Relaxed structures: GaTe on GeH

In the stack, the two sheets are strained by up to about 3% to share a cell.

The stack (Ga14Ge14H14Te14), relaxed in r2SCAN+rVV10:
56
Lattice="10.6683 0 0 -5.3342 9.239 0 0 0 25.6098" pbc="T T F"
H 0.002 0.002 7.003
H 6.862 1.321 7.008
H 3.051 2.641 7.007
H -0.76 3.964 7.007
H 6.1 5.277 7.006
H 2.289 6.596 7.006
H -1.515 7.921 7.005
Ge 0.003 0 8.542
Ge 6.862 1.32 8.548
Ge 3.051 2.641 8.546
Ge -0.759 3.963 8.546
Ge 6.102 5.28 8.545
Ge 2.29 6.597 8.545
Ge -1.517 7.921 8.544
Ge 4.575 0.884 9.277
Ge 0.761 2.201 9.27
Ge 7.625 3.52 9.279
Ge 3.817 4.839 9.276
Ge 0.005 6.161 9.279
Ge -3.802 7.482 9.261
Ge 3.051 8.795 9.27
H 4.574 0.887 10.816
H 0.755 2.203 10.807
H 7.626 3.519 10.818
H 3.818 4.837 10.815
H 0.006 6.162 10.819
H -3.799 7.484 10.796
H 3.049 8.789 10.807
Te 8.691 0.62 13.649
Te 1.842 1.926 13.648
Te 5.638 3.247 13.63
Te -1.219 4.566 13.63
Te 2.589 5.894 13.634
Te -0.456 8.524 13.635
Te 6.395 7.204 13.667
Ga 0.3 0.173 14.925
Ga 4.116 1.486 14.919
Ga 7.918 2.814 14.918
Ga 1.06 4.13 14.915
Ga 4.865 5.439 14.92
Ga -1.98 6.763 14.92
Ga 1.822 8.086 14.917
Ga 0.307 0.172 17.35
Ga 4.121 1.489 17.346
Ga 7.926 2.812 17.346
Ga 1.069 4.13 17.346
Ga 4.877 5.446 17.347
Ga -1.977 6.768 17.348
Ga 1.832 8.09 17.346
Te 8.692 0.612 18.625
Te 1.836 1.931 18.625
Te 5.644 3.25 18.628
Te -1.213 4.569 18.626
Te 2.595 5.891 18.626
Te 6.406 7.208 18.623
Te -0.452 8.529 18.626
